Relaxed point defects in GeGa5Ti2 (P42/nnm)

Each is one defect in a periodic cell, named by the atoms that it adds and removes. Nearby atoms may have rearranged, and its site needn't be the most stable one. Unless it was free, the lattice is the bulk crystal's, which may come from another functional.

One interstitial H atom (Ga20Ge4HTi8), relaxed in r2SCAN with the lattice free:
33
Lattice="-5.3646 -5.365 0.0002 0.0024 -5.3672 -8.6368 0.0106 -21.4699 -17.2726" pbc="T T T"
Ga -2.748 -26.836 -21.613
Ga -0.054 -24.142 -21.614
Ga -4.084 -25.501 -19.455
Ga -1.389 -22.806 -19.457
H -3.887 -22.986 -17.722
Ge -0.055 -21.471 -17.296
Ga -2.701 -21.39 -17.274
Ga -0.133 -18.824 -17.275
Ti -4.086 -20.132 -15.156
Ti -1.394 -17.439 -15.156
Ga -4.079 -22.811 -15.126
Ga -1.4 -20.125 -15.073
Ga -1.396 -14.764 -15.049
Ge -2.744 -18.782 -12.982
Ga -2.742 -16.09 -12.971
Ga -0.052 -16.109 -12.976
Ga -0.071 -13.419 -12.971
Ti -4.08 -17.445 -10.84
Ga -4.091 -14.759 -10.807
Ti -1.404 -14.757 -10.814
Ga -1.401 -12.07 -10.807
Ga -2.768 -13.392 -8.66
Ga -2.78 -10.759 -8.66
Ga -0.039 -8.016 -8.66
Ge -0.142 -10.655 -8.638
Ga -2.653 -8.145 -8.606
Ga -4.088 -12.072 -6.462
Ti -4.089 -9.387 -6.51
Ti -1.409 -6.706 -6.509
Ge -2.756 -8.041 -4.334
Ga -0.078 -5.353 -4.337
Ti -4.088 -6.707 -2.186
Ti -1.419 -4.012 -2.18
